Relaxed point defects in Sr3Ga2N4 (C2/c)

Each is one defect in a periodic cell, named by the atoms that it adds and removes. Nearby atoms may have rearranged, and its site needn't be the most stable one. Unless it was free, the lattice is the bulk crystal's, which may come from another functional.

N in place of one Sr atom (Ga16N33Sr23, charge -3), loosely relaxed in r2SCAN:
72
Lattice="0.2062 -8.7115 -5.7561 0.2062 8.7115 -5.7561 11.239 0 -0.0968" pbc="T T T"
N 2.377 -0.679 -11.079
Ga 2.627 -1.125 -9.239
N 9.623 -0.767 -9.22
Ga 8.224 3.295 -9.193
Sr 10.256 -3.234 -9.071
Sr 4.612 1.04 -9.1
N 10.077 2.712 -8.866
N 4.573 -1.717 -8.841
Sr 1.452 2.635 -8.8
N 1.695 -2.833 -8.625
N 7.309 1.513 -8.606
Ga 9.252 0.95 -8.356
Sr 7.259 -1.274 -8.349
N 7.783 -3.767 -8.241
Ga 3.584 -3.388 -8.24
N 7.717 4.949 -8.221
N 2.361 0.442 -8.081
Sr 0.307 -0.859 -7.376
Sr 5.899 -5.252 -7.277
Sr 5.875 3.327 -7.263
N 9.639 0.574 -6.398
N 3.982 -3.742 -6.316
Ga 8.237 -3.445 -6.326
Sr 10.15 3.072 -6.255
N 4.006 4.883 -6.333
Ga 8.134 5.315 -6.316
Ga 2.554 -7.683 -6.227
Sr 4.367 -1.218 -6.226
Ga 2.543 1.003 -6.228
Sr 4.43 7.389 -6.248
N 4.477 -7.152 -5.99
N 10.088 -2.815 -5.957
N 10.006 5.922 -5.993
Sr 1.472 5.465 -5.888
Sr 10.189 -5.882 -5.837
N 4.457 1.545 -5.85
N 1.641 -5.948 -5.707
N 7.233 -1.671 -5.749
N 7.142 7.016 -5.722
N 1.576 2.671 -5.621
Sr 7.053 -7.571 -5.48
Sr 7.196 1.097 -5.496
Ga 3.534 -5.413 -5.371
N 7.651 -5.061 -5.351
Ga 9.136 -1.106 -5.402
N 7.695 3.639 -5.364
Sr 1.473 -3.168 -5.336
N 2.028 -0.653 -5.257
Ga 3.46 3.283 -5.311
Ga 9.045 7.64 -5.336
Sr 5.77 -3.463 -4.405
Sr 11.357 0.756 -4.4
Sr 5.756 5.177 -4.409
N 4.043 -5.192 -3.487
N 9.381 -0.635 -3.493
Ga 8.058 3.294 -3.456
N 3.885 3.657 -3.416
Ga 2.384 -0.98 -3.317
Sr 10.082 -3.148 -3.167
Sr 4.376 1.192 -3.248
N 4.166 -1.812 -3.074
N 9.932 2.692 -3.06
N 7.027 1.589 -2.907
N 1.396 -3.653 -2.794
N 1.087 -2.217 -2.576
Sr 7.089 -1.244 -2.575
Sr 1.388 3.167 -2.617
Ga 3.359 -3.663 -2.503
Ga 8.905 1.02 -2.513
N 1.966 0.714 -2.394
Sr 11.235 -0.565 -1.263
N 9.109 0.572 -0.627

N in place of one Sr atom (Ga16N33Sr23, charge -5), loosely relaxed in r2SCAN:
72
Lattice="0.2062 -8.7115 -5.7561 0.2062 8.7115 -5.7561 11.239 0 -0.0968" pbc="T T T"
N 2.294 -0.58 -11.03
Sr 0.825 1.582 -9.557
Ga 2.665 -1.12 -9.235
N 9.663 -0.735 -9.228
Ga 8.098 3.33 -9.24
Sr 10.225 -3.213 -9.116
Sr 4.58 1.146 -9.1
N 9.888 2.684 -8.995
N 4.583 -1.624 -8.809
N 1.736 -2.824 -8.667
N 7.207 1.492 -8.585
Ga 9.183 0.953 -8.355
Sr 7.2 -1.237 -8.275
N 7.745 4.999 -8.257
N 7.79 -3.72 -8.23
Ga 3.65 -3.308 -8.158
Ga 2.865 4.505 -8.059
N 2.331 0.377 -8.017
N 1.391 3.323 -7.803
Sr 5.914 -5.249 -7.25
Sr 5.762 3.537 -7.313
Sr 0.4 -1.018 -7.174
Ga 2.324 1.903 -6.81
Sr 4.317 7.348 -6.515
N 9.7 0.593 -6.413
Sr 10.444 3.044 -6.417
Ga 8.191 5.329 -6.361
Ga 2.589 -7.67 -6.291
N 3.959 -3.69 -6.281
Ga 8.164 -3.366 -6.266
N 3.912 4.909 -6.283
Sr 3.971 -0.816 -6.23
Sr 10.047 -5.679 -6.099
N 4.495 -7.121 -5.958
N 4.329 1.771 -6.017
N 10.074 5.932 -6.025
N 10.079 -2.897 -5.873
N 1.661 -5.957 -5.799
N 7.227 7.076 -5.79
N 7.341 -1.598 -5.725
Sr 7.229 1.194 -5.624
Sr 1.474 5.436 -5.626
Sr 7.1 -7.626 -5.504
Ga 3.535 -5.398 -5.366
N 7.547 -5.019 -5.372
N 7.702 3.701 -5.375
Ga 9.143 7.678 -5.378
Ga 9.232 -1.085 -5.344
N 1.832 -0.98 -5.159
Sr 1.501 -3.362 -5.117
N 1.656 2.754 -5.076
Ga 3.534 3.385 -5.127
Sr 5.562 -3.23 -4.419
Sr 5.785 5.316 -4.435
Sr 0.357 0.767 -4.321
N 3.962 -5.031 -3.511
N 9.584 -0.665 -3.461
Ga 8.071 3.312 -3.475
Ga 2.57 -1.121 -3.365
N 4.562 -1.204 -3.26
Sr 4.382 1.247 -3.31
N 4.045 3.784 -3.315
Sr 10.197 -3.34 -3.108
N 9.952 2.767 -3.015
N 7.151 1.587 -2.94
Sr 7.122 -1.179 -2.701
Sr 1.451 3.214 -2.606
N 1.593 -2.58 -2.542
Ga 9.049 1.019 -2.539
N 2.025 0.619 -2.389
Sr 0.116 -0.746 -1.343
N 9.31 0.613 -0.619

N in place of one Sr atom (Ga16N33Sr23, charge -2, atomic moments summing to 0.6 μB), loosely relaxed in r2SCAN:
72
Lattice="0.2062 -8.7115 -5.7561 0.2062 8.7115 -5.7561 11.239 0 -0.0968" pbc="T T T"
Ga 2.638 -1.111 -9.225
N 9.616 -0.76 -9.221
Ga 8.214 3.286 -9.192
Sr 4.629 1.063 -9.07
Sr 10.224 -3.244 -9.032
N 10.078 2.719 -8.87
N 4.567 -1.711 -8.846
Sr 1.451 2.625 -8.801
N 1.695 -2.836 -8.61
N 7.303 1.518 -8.603
Ga 9.244 0.956 -8.358
Sr 7.258 -1.272 -8.349
N 7.773 -3.773 -8.24
Ga 3.593 -3.39 -8.241
N 7.717 4.948 -8.217
N 2.352 0.455 -8.088
Sr 0.282 -0.833 -7.403
Sr 5.905 -5.253 -7.268
Sr 5.887 3.337 -7.25
N 9.637 0.576 -6.401
N 3.982 -3.745 -6.317
Ga 8.233 -3.447 -6.33
Sr 10.143 3.08 -6.258
N 3.978 4.892 -6.325
Ga 8.143 5.318 -6.31
Ga 2.541 -7.698 -6.221
Sr 4.397 -1.218 -6.226
Ga 2.543 0.998 -6.233
Sr 4.453 7.406 -6.21
N 4.463 -7.162 -5.968
N 10.09 -2.818 -5.981
N 10.027 5.924 -5.992
Sr 10.183 -5.897 -5.847
N 4.452 1.538 -5.85
N 1.64 -5.949 -5.696
N 7.234 -1.675 -5.745
N 1.576 2.679 -5.65
Sr 1.478 5.466 -5.652
N 7.149 7.012 -5.715
Sr 7.062 -7.575 -5.483
Sr 1.484 -3.185 -5.49
Sr 7.206 1.095 -5.501
Ga 3.539 -5.421 -5.363
Ga 9.138 -1.108 -5.41
N 7.698 3.641 -5.361
N 7.653 -5.062 -5.349
N 2.025 -0.675 -5.265
Ga 3.466 3.27 -5.323
Ga 9.045 7.637 -5.33
N 2.147 8 -5.332
Sr 5.784 -3.469 -4.406
Sr 11.345 0.766 -4.414
Sr 5.766 5.169 -4.406
N 4.018 -5.173 -3.472
N 9.396 -0.651 -3.496
Ga 8.056 3.286 -3.456
N 3.875 3.659 -3.425
Ga 2.43 -0.946 -3.35
Sr 10.018 -3.172 -3.196
Sr 4.4 1.214 -3.234
N 9.932 2.685 -3.064
N 4.173 -1.796 -3.045
N 7.032 1.58 -2.905
N 1.413 -3.558 -2.783
N 1.059 -2.228 -2.729
Sr 7.083 -1.239 -2.567
Sr 1.39 3.141 -2.605
Ga 3.409 -3.626 -2.487
Ga 8.911 1.011 -2.52
N 1.958 0.697 -2.394
Sr 11.206 -0.606 -1.27
N 9.122 0.558 -0.637

N in place of one Sr atom (Ga16N33Sr23, charge -4, atomic moments summing to 0.7 μB), loosely relaxed in r2SCAN:
72
Lattice="0.2062 -8.7115 -5.7561 0.2062 8.7115 -5.7561 11.239 0 -0.0968" pbc="T T T"
N 2.295 -0.591 -11.036
Sr 0.854 1.574 -9.534
Ga 2.686 -1.143 -9.242
N 9.69 -0.707 -9.236
Ga 8.119 3.338 -9.243
Sr 10.213 -3.201 -9.107
Sr 4.607 1.122 -9.141
N 9.934 2.724 -8.99
N 4.593 -1.648 -8.811
N 1.734 -2.834 -8.663
N 7.233 1.518 -8.6
Ga 9.201 0.974 -8.361
Sr 7.222 -1.225 -8.292
N 7.728 5.008 -8.259
N 7.787 -3.715 -8.232
Ga 3.643 -3.327 -8.162
N 2.37 0.356 -8.045
Ga 2.887 4.519 -8.012
N 1.462 3.256 -7.547
Sr 5.778 3.517 -7.315
Sr 5.909 -5.237 -7.247
Sr 0.396 -1.001 -7.199
Ga 2.445 1.732 -6.74
Sr 4.355 7.357 -6.493
N 9.693 0.606 -6.42
Sr 10.367 3.071 -6.398
Ga 8.177 5.348 -6.361
Ga 2.577 -7.679 -6.3
N 3.952 -3.697 -6.277
Ga 8.156 -3.356 -6.272
N 3.919 4.913 -6.285
Sr 4.044 -0.893 -6.21
Sr 10.055 -5.668 -6.101
N 4.478 -7.116 -5.975
N 4.344 1.745 -5.981
N 10.064 5.944 -6.031
N 10.072 -2.867 -5.904
N 1.638 -5.958 -5.794
N 7.224 7.089 -5.783
N 7.318 -1.591 -5.73
Sr 7.221 1.194 -5.604
Sr 1.456 5.465 -5.594
Sr 7.107 -7.613 -5.528
Ga 3.51 -5.402 -5.366
N 7.554 -5.011 -5.371
Ga 9.214 -1.07 -5.369
N 7.695 3.706 -5.382
Ga 9.146 7.69 -5.38
Sr 1.493 -3.32 -5.174
N 1.851 -0.93 -5.182
N 1.644 2.8 -5.157
Ga 3.55 3.399 -5.137
Sr 5.558 -3.27 -4.397
Sr 5.796 5.315 -4.422
Sr 0.321 0.773 -4.332
N 3.899 -5.071 -3.492
N 9.572 -0.655 -3.476
Ga 8.069 3.32 -3.48
Ga 2.555 -1.132 -3.372
N 4.541 -1.236 -3.25
Sr 4.394 1.226 -3.291
N 4.023 3.761 -3.32
Sr 10.112 -3.254 -3.155
N 9.956 2.771 -3.037
N 7.148 1.597 -2.929
Sr 7.104 -1.162 -2.711
N 1.548 -2.639 -2.598
Sr 1.431 3.207 -2.599
Ga 9.045 1.027 -2.542
N 2.001 0.615 -2.406
Sr 0.099 -0.742 -1.341
N 9.312 0.624 -0.625

N in place of one Ga atom (Ga15N33Sr24, charge +2), loosely relaxed in r2SCAN:
72
Lattice="0.2062 -8.7115 -5.7561 0.2062 8.7115 -5.7561 11.239 0 -0.0968" pbc="T T T"
N 2.288 -0.483 -10.863
Sr 11.536 0.99 -10.219
N 9.736 -0.623 -9.236
Ga 8.253 3.32 -9.157
Sr 10.171 -3.215 -9.117
Ga 2.713 -1.129 -9.082
Sr 4.638 1.161 -9.109
N 4.571 -1.647 -8.767
N 10.157 2.758 -8.807
N 1.73 -2.754 -8.495
Sr 7.314 -1.209 -8.452
N 7.302 1.575 -8.538
N 7.776 -3.724 -8.202
Ga 3.607 -3.391 -8.162
Ga 9.228 1.036 -8.225
N 7.713 4.971 -8.182
Sr 1.731 3.077 -7.999
N 2.399 0.545 -7.718
Sr 11.429 -0.936 -7.375
Sr 5.909 -5.253 -7.223
Sr 5.836 3.433 -7.207
N 2.819 0.51 -6.409
Ga 2.556 -7.626 -6.25
N 4.018 -3.729 -6.272
Ga 8.156 -3.306 -6.303
N 9.655 0.626 -6.34
N 3.877 4.939 -6.302
Ga 8.09 5.413 -6.299
Sr 10.081 -5.498 -6.23
Sr 10.062 3.251 -6.163
Sr 4.682 -1.32 -6.143
Sr 4.502 7.507 -6.113
N 10.088 -2.757 -5.97
N 3.844 1.313 -6.01
N 9.996 5.99 -6.003
N 4.456 -7.106 -5.932
N 1.606 -5.916 -5.698
N 7.256 -1.579 -5.699
N 7.189 7.146 -5.686
N 2.247 -0.41 -5.583
Sr 7.201 -7.516 -5.515
Sr 1.572 -3.199 -5.476
Sr 7.333 1.15 -5.512
Sr 1.383 5.731 -5.474
Ga 9.177 -1.054 -5.35
N 1.275 3.218 -5.423
Ga 9.119 7.697 -5.383
Ga 3.502 -5.385 -5.302
N 7.685 -4.984 -5.312
N 7.597 3.719 -5.324
Ga 3.145 3.431 -5.22
Sr 0.254 0.962 -4.461
Sr 5.723 5.203 -4.368
Sr 5.803 -3.518 -4.311
N 9.55 -0.622 -3.478
N 3.864 -5.037 -3.391
Ga 8.014 3.313 -3.431
N 3.88 3.659 -3.412
Sr 10.019 -3.204 -3.286
Ga 2.524 -1.016 -3.256
Sr 4.402 1.213 -3.232
N 9.921 2.761 -3.112
N 4.357 -1.612 -3.032
N 1.513 -2.667 -2.874
N 7.109 1.569 -2.852
Sr 7.095 -1.168 -2.625
Sr 1.359 3.204 -2.615
Ga 3.37 -3.356 -2.459
Ga 9.037 1.051 -2.522
N 1.969 0.64 -2.417
Sr 11.244 -0.804 -1.618
N 9.411 0.664 -0.593

N in place of one Ga atom (Ga15N33Sr24, charge -2), loosely relaxed in r2SCAN:
72
Lattice="0.2062 -8.7115 -5.7561 0.2062 8.7115 -5.7561 11.239 0 -0.0968" pbc="T T T"
N 2.298 -0.516 -10.969
Sr 0.396 0.984 -10.043
N 9.681 -0.635 -9.266
Sr 10.197 -3.207 -9.203
Sr 4.638 1.143 -9.163
Ga 8.218 3.35 -9.182
Ga 2.644 -1.174 -9.142
N 4.579 -1.645 -8.847
N 10.134 2.749 -8.803
N 1.712 -2.85 -8.605
N 7.287 1.586 -8.621
Sr 7.237 -1.22 -8.328
N 7.783 -3.699 -8.188
Ga 9.198 1.029 -8.25
N 7.763 5.018 -8.23
Ga 3.63 -3.346 -8.123
N 2.298 0.27 -7.868
Sr 1.942 2.692 -7.622
Sr 11.388 -1.042 -7.379
Sr 5.893 -5.202 -7.19
Sr 5.818 3.486 -7.241
N 1.863 0.361 -6.421
N 9.597 0.627 -6.366
Ga 2.568 -7.646 -6.326
Ga 8.156 -3.311 -6.257
Sr 4.178 -0.691 -6.283
N 3.932 4.987 -6.294
Ga 8.138 5.423 -6.342
Sr 10.115 -5.502 -6.217
N 3.975 -3.699 -6.236
Sr 4.513 7.496 -6.155
Sr 10.098 3.188 -6.123
N 10.045 6.012 -6.046
N 4.467 -7.106 -5.948
N 10.041 -2.803 -5.894
N 1.607 -5.976 -5.751
N 7.22 7.162 -5.769
N 7.256 -1.573 -5.671
N 4.668 1.82 -5.708
Sr 7.223 -7.518 -5.53
N 1.891 -0.864 -5.52
Sr 7.161 1.223 -5.488
Sr 1.518 5.634 -5.547
Sr 1.534 -3.264 -5.354
Ga 9.143 7.714 -5.409
Ga 3.476 -5.385 -5.313
N 7.65 -4.986 -5.32
Ga 9.155 -1.012 -5.33
N 1.415 3.224 -5.273
N 7.725 3.777 -5.315
Ga 3.43 3.287 -5.164
Sr 0.372 0.929 -4.56
Sr 5.665 -3.309 -4.436
Sr 5.736 5.176 -4.391
N 9.572 -0.611 -3.461
N 3.822 -5.048 -3.395
Ga 2.493 -1.029 -3.413
Ga 8.042 3.339 -3.404
N 3.957 3.725 -3.3
Sr 10.082 -3.225 -3.231
Sr 4.481 1.245 -3.193
N 9.942 2.8 -3.084
N 4.342 -1.596 -2.999
N 1.498 -2.666 -2.781
N 7.163 1.595 -2.803
Sr 7.126 -1.171 -2.669
Sr 1.405 3.243 -2.687
N 1.995 0.639 -2.491
Ga 9.095 1.064 -2.525
Ga 3.315 -3.375 -2.43
Sr 0.086 -0.787 -1.51
N 9.456 0.686 -0.584

N in place of one Ga atom (Ga15N33Sr24, charge -4), loosely relaxed in r2SCAN:
72
Lattice="0.2062 -8.7115 -5.7561 0.2062 8.7115 -5.7561 11.239 0 -0.0968" pbc="T T T"
Sr 11.56 0.929 -10.319
Ga 2.621 -1.113 -9.428
N 9.675 -0.62 -9.237
Ga 8.218 3.343 -9.152
Sr 10.263 -3.043 -8.964
N 4.502 -1.599 -8.882
Sr 4.5 1.17 -8.911
N 10.14 2.785 -8.822
N 2.038 0.584 -8.693
N 1.705 -2.738 -8.599
N 7.343 1.588 -8.566
Sr 7.182 -1.182 -8.321
N 7.751 -3.675 -8.165
Ga 9.269 1.031 -8.22
N 7.752 5.022 -8.199
Ga 3.576 -3.285 -8.115
Sr 1.682 2.912 -7.976
N 2.612 0.771 -7.397
Sr 5.855 -5.199 -7.192
Sr 0.612 -0.762 -7.181
Sr 5.853 3.43 -7.197
N 9.739 0.644 -6.358
Ga 2.546 -7.687 -6.332
Ga 8.129 5.395 -6.287
Sr 10.067 -5.523 -6.21
N 3.961 -3.7 -6.235
Ga 8.146 -3.294 -6.245
N 4.003 4.916 -6.238
Sr 4.012 -0.714 -6.123
Sr 4.525 7.488 -6.09
Sr 10.128 3.175 -5.951
N 10.016 5.998 -5.987
N 4.444 -7.131 -5.91
N 10.069 -2.826 -5.937
N 1.594 -5.981 -5.778
N 7.311 -1.556 -5.684
N 7.191 7.142 -5.715
Sr 1.519 5.534 -5.603
Sr 7.145 -7.507 -5.451
N 4.803 1.78 -5.541
N 2.05 8.001 -5.536
Ga 9.253 -1.013 -5.392
Sr 7.19 1.172 -5.418
Ga 9.095 7.694 -5.373
Ga 3.475 -5.416 -5.308
N 7.627 -4.973 -5.297
N 1.434 3.098 -5.336
N 7.699 3.76 -5.295
Sr 1.468 -3.342 -5.221
Ga 3.419 3.171 -5.224
N 1.892 -1.045 -5.046
Sr 0.541 0.86 -4.531
Sr 5.634 -3.285 -4.416
Sr 5.679 5.123 -4.36
N 9.544 -0.611 -3.494
N 3.857 -5.009 -3.407
Ga 8.044 3.389 -3.387
Ga 2.436 -1.15 -3.258
N 3.883 3.728 -3.28
Sr 10.034 -3.239 -3.21
Sr 4.441 1.208 -3.133
N 9.932 2.833 -3.067
N 4.34 -1.63 -2.881
N 7.15 1.628 -2.791
Sr 1.417 3.24 -2.674
N 1.451 -2.898 -2.562
Sr 7.128 -1.171 -2.595
Ga 9.07 1.069 -2.559
N 1.967 0.638 -2.457
Ga 3.358 -3.424 -2.34
Sr 11.267 -0.846 -1.625
N 9.345 0.647 -0.637

N in place of one Ga atom (Ga15N33Sr24, charge +1, atomic moments summing to 0.7 μB), loosely relaxed in r2SCAN:
72
Lattice="0.2062 -8.7115 -5.7561 0.2062 8.7115 -5.7561 11.239 0 -0.0968" pbc="T T T"
N 2.289 -0.48 -10.865
Sr 11.559 0.992 -10.197
N 9.737 -0.624 -9.236
Ga 8.241 3.325 -9.157
Sr 10.177 -3.208 -9.111
Sr 4.621 1.162 -9.102
Ga 2.71 -1.092 -9.04
N 4.579 -1.657 -8.783
N 10.149 2.763 -8.803
N 1.726 -2.76 -8.489
N 7.301 1.574 -8.545
Sr 7.302 -1.214 -8.448
N 7.767 -3.721 -8.204
Ga 3.608 -3.391 -8.171
Ga 9.227 1.036 -8.226
N 7.706 4.974 -8.184
Sr 1.74 3.045 -7.956
N 2.367 0.531 -7.729
Sr 11.446 -0.931 -7.36
Sr 5.895 -5.254 -7.225
Sr 5.812 3.425 -7.209
N 2.801 0.51 -6.372
Ga 2.561 -7.629 -6.262
N 4.02 -3.733 -6.276
Ga 8.149 -3.308 -6.301
N 9.65 0.629 -6.341
N 3.865 4.928 -6.308
Ga 8.087 5.414 -6.3
Sr 10.091 -5.497 -6.216
Sr 4.617 -1.261 -6.169
Sr 10.058 3.252 -6.144
Sr 4.484 7.507 -6.135
N 10.08 -2.763 -5.966
N 3.856 1.356 -5.964
N 10 5.986 -6.001
N 4.462 -7.11 -5.925
N 1.606 -5.922 -5.706
N 7.259 -1.577 -5.7
N 7.195 7.153 -5.698
Sr 7.201 -7.518 -5.511
Sr 1.576 -3.184 -5.478
N 2.231 -0.49 -5.525
Sr 7.319 1.15 -5.513
N 1.261 3.215 -5.41
Sr 1.436 5.711 -5.429
Ga 9.133 7.699 -5.388
Ga 3.498 -5.385 -5.303
N 7.678 -4.986 -5.314
Ga 9.18 -1.05 -5.347
N 7.59 3.72 -5.325
Ga 3.167 3.328 -5.247
Sr 0.295 0.967 -4.489
Sr 5.7 5.201 -4.383
Sr 5.786 -3.49 -4.33
N 9.562 -0.622 -3.474
N 3.863 -5.03 -3.395
Ga 2.526 -0.994 -3.363
Ga 8.012 3.316 -3.427
N 3.879 3.656 -3.418
Sr 10.034 -3.205 -3.279
Sr 4.412 1.214 -3.248
N 9.918 2.778 -3.097
N 4.362 -1.605 -3.035
N 1.514 -2.65 -2.894
N 7.12 1.567 -2.848
Sr 7.1 -1.167 -2.635
Sr 1.361 3.206 -2.624
Ga 3.357 -3.342 -2.463
Ga 9.055 1.052 -2.523
N 1.982 0.645 -2.429
Sr 11.288 -0.807 -1.617
N 9.427 0.667 -0.59

N in place of one Ga atom (Ga15N33Sr24, charge -1, atomic moments summing to 0.7 μB), loosely relaxed in r2SCAN:
72
Lattice="0.2062 -8.7115 -5.7561 0.2062 8.7115 -5.7561 11.239 0 -0.0968" pbc="T T T"
N 2.297 -0.499 -10.921
Sr 0.363 0.993 -10.06
Sr 10.179 -3.242 -9.269
N 9.69 -0.637 -9.269
Ga 8.231 3.348 -9.178
Ga 2.66 -1.175 -9.111
Sr 4.632 1.15 -9.113
N 4.578 -1.629 -8.802
N 10.149 2.755 -8.794
N 1.71 -2.839 -8.589
N 7.301 1.587 -8.614
Sr 7.259 -1.215 -8.363
N 7.793 -3.697 -8.19
Ga 9.208 1.035 -8.243
N 7.756 5.017 -8.227
Ga 3.627 -3.361 -8.121
N 2.226 0.283 -7.809
Sr 1.863 2.783 -7.706
Sr 11.307 -1.114 -7.404
Sr 5.895 -5.202 -7.2
Sr 5.821 3.475 -7.23
N 1.901 0.334 -6.432
N 9.632 0.616 -6.367
Ga 2.566 -7.636 -6.293
Ga 8.155 -3.295 -6.265
N 3.939 4.995 -6.3
Ga 8.128 5.429 -6.345
Sr 10.108 -5.485 -6.237
N 3.994 -3.688 -6.228
Sr 4.345 -0.862 -6.227
Sr 4.519 7.51 -6.158
Sr 10.088 3.19 -6.13
N 10.035 6.023 -6.057
N 4.468 -7.105 -5.921
N 10.047 -2.784 -5.883
N 7.209 7.169 -5.76
N 1.611 -5.955 -5.74
N 7.242 -1.561 -5.675
N 4.642 1.77 -5.741
N 1.973 -0.826 -5.606
Sr 7.213 -7.499 -5.531
Sr 7.172 1.229 -5.503
Sr 1.536 5.643 -5.535
Sr 1.552 -3.262 -5.369
Ga 9.128 7.724 -5.416
Ga 3.491 -5.385 -5.306
N 7.661 -4.976 -5.319
Ga 9.147 -1.005 -5.315
N 1.405 3.217 -5.311
N 7.717 3.785 -5.31
Ga 3.418 3.264 -5.2
Sr 0.369 0.935 -4.543
Sr 5.707 -3.371 -4.395
Sr 5.725 5.185 -4.39
N 9.574 -0.605 -3.455
N 3.817 -5.05 -3.386
Ga 8.032 3.334 -3.403
Ga 2.48 -1.026 -3.339
N 3.945 3.722 -3.321
Sr 10.071 -3.216 -3.227
Sr 4.472 1.252 -3.221
N 4.328 -1.589 -3.051
N 9.942 2.793 -3.103
N 1.498 -2.669 -2.787
N 7.155 1.595 -2.811
Sr 7.124 -1.16 -2.672
Sr 1.405 3.238 -2.687
N 1.985 0.64 -2.466
Ga 9.089 1.069 -2.524
Ga 3.329 -3.373 -2.437
Sr 0.061 -0.793 -1.488
N 9.451 0.696 -0.582

N in place of one Ga atom (Ga15N33Sr24, charge -3, atomic moments summing to 0.7 μB), loosely relaxed in r2SCAN:
72
Lattice="0.2062 -8.7115 -5.7561 0.2062 8.7115 -5.7561 11.239 0 -0.0968" pbc="T T T"
Sr 11.556 0.919 -10.273
Ga 2.617 -1.138 -9.372
N 9.696 -0.636 -9.223
Ga 8.217 3.335 -9.16
Sr 10.235 -3.097 -9.04
Sr 4.61 1.187 -9.026
N 4.49 -1.577 -8.844
N 10.137 2.774 -8.815
N 1.691 -2.75 -8.595
N 2.045 0.598 -8.559
N 7.326 1.576 -8.595
Sr 7.197 -1.192 -8.318
N 7.752 -3.68 -8.169
Ga 9.252 1.024 -8.223
N 7.747 5.011 -8.197
Ga 3.574 -3.297 -8.11
Sr 1.699 2.991 -8.003
N 2.704 0.848 -7.409
Sr 5.86 -5.195 -7.195
Sr 5.846 3.426 -7.186
Sr 0.491 -0.867 -7.146
N 9.718 0.636 -6.356
Ga 2.54 -7.681 -6.321
Ga 8.155 -3.297 -6.253
N 3.996 4.926 -6.253
Ga 8.126 5.396 -6.29
Sr 10.085 -5.514 -6.207
N 3.957 -3.692 -6.23
Sr 4.066 -0.76 -6.101
Sr 4.518 7.486 -6.124
Sr 10.113 3.172 -6.014
N 10.018 5.995 -5.992
N 4.446 -7.127 -5.906
N 10.074 -2.805 -5.942
N 1.596 -5.984 -5.748
N 7.297 -1.566 -5.672
N 7.196 7.148 -5.718
Sr 1.535 5.529 -5.589
Sr 7.183 -7.508 -5.511
N 4.793 1.771 -5.539
N 2.049 8.038 -5.456
Ga 9.221 -1.011 -5.375
Sr 7.184 1.178 -5.407
N 1.425 3.076 -5.369
Ga 9.104 7.692 -5.369
Ga 3.475 -5.402 -5.314
N 7.642 -4.973 -5.304
N 7.698 3.759 -5.29
Sr 1.481 -3.331 -5.222
Ga 3.411 3.158 -5.236
N 1.865 -0.987 -5.106
Sr 0.459 0.882 -4.473
Sr 5.664 -3.315 -4.415
Sr 5.678 5.132 -4.364
N 9.539 -0.614 -3.477
N 3.864 -5.018 -3.411
Ga 8.041 3.374 -3.383
Ga 2.422 -1.127 -3.298
N 3.874 3.733 -3.29
Sr 10.014 -3.225 -3.223
Sr 4.435 1.214 -3.126
N 9.932 2.819 -3.061
N 4.328 -1.622 -2.931
N 7.149 1.62 -2.767
Sr 1.414 3.238 -2.671
N 1.465 -2.869 -2.589
Sr 7.121 -1.179 -2.614
Ga 9.071 1.063 -2.534
Ga 3.376 -3.402 -2.365
N 1.959 0.632 -2.443
Sr 11.275 -0.86 -1.601
N 9.383 0.651 -0.612

Sr in place of one N atom (Ga16N31Sr25, charge +1), loosely relaxed in r2SCAN:
72
Lattice="0.2062 -8.7115 -5.7561 0.2062 8.7115 -5.7561 11.239 0 -0.0968" pbc="T T T"
N 2.266 -0.397 -10.825
Sr 11.24 0.76 -10.31
N 9.681 -0.728 -9.221
Sr 5.077 0.974 -9.172
Sr 2.333 2.008 -9.249
Ga 8.279 3.239 -9.161
Sr 10.212 -3.228 -8.999
Ga 2.813 -0.923 -8.872
N 4.696 -1.66 -8.814
N 10.208 2.678 -8.769
N 7.369 1.523 -8.573
N 1.821 -2.689 -8.366
Sr 7.327 -1.319 -8.321
N 7.796 -3.776 -8.206
Ga 3.703 -3.334 -8.164
Ga 9.231 0.988 -8.158
N 7.754 4.907 -8.227
Sr 1.074 3.772 -7.422
Sr 5.93 -5.268 -7.282
Sr 0.283 -0.911 -7.177
Sr 5.741 3.426 -7.217
Ga 2.504 0.973 -6.455
Ga 8.125 5.294 -6.358
Ga 2.539 -7.666 -6.329
Sr 10.171 -5.555 -6.283
N 4.11 -3.709 -6.284
Ga 8.179 -3.384 -6.293
N 9.576 0.592 -6.296
N 3.841 4.971 -6.313
Sr 4.443 7.485 -6.22
Sr 4.491 -1.206 -6.083
N 4.473 -7.133 -5.952
N 10.077 -2.792 -6.032
N 10.039 5.863 -5.971
N 4.321 1.626 -5.899
N 1.654 -5.898 -5.782
Sr 9.97 3.084 -5.822
N 7.184 7.056 -5.779
Sr 7.259 -7.554 -5.653
N 7.25 -1.661 -5.672
Ga 3.618 -5.365 -5.46
Sr 1.588 -3.213 -5.457
Sr 7.113 1.128 -5.506
Ga 9.133 -1.058 -5.369
Ga 9.056 7.544 -5.402
N 7.753 -5.06 -5.323
N 2.081 -0.681 -5.305
N 7.585 3.658 -5.326
Ga 3.311 3.36 -5.225
N 1.324 3.288 -5.099
Sr 1.567 5.818 -5.099
Sr 5.818 -3.516 -4.361
Sr 0.285 0.876 -4.36
Sr 5.746 5.219 -4.423
N 3.916 -5.088 -3.474
N 9.544 -0.702 -3.476
Sr 9.917 -3.212 -3.431
Ga 2.463 -1.078 -3.42
Ga 7.997 3.267 -3.419
N 3.954 3.712 -3.375
Sr 4.355 1.194 -3.283
N 4.34 -1.676 -3.063
N 9.891 2.704 -3.109
N 1.483 -2.76 -2.834
N 7.103 1.514 -2.838
Sr 7.063 -1.239 -2.655
Ga 9.028 0.965 -2.561
Sr 1.475 3.211 -2.612
Ga 3.347 -3.407 -2.486
N 1.962 0.574 -2.409
Sr 11.291 -0.975 -1.612
N 9.375 0.542 -0.65
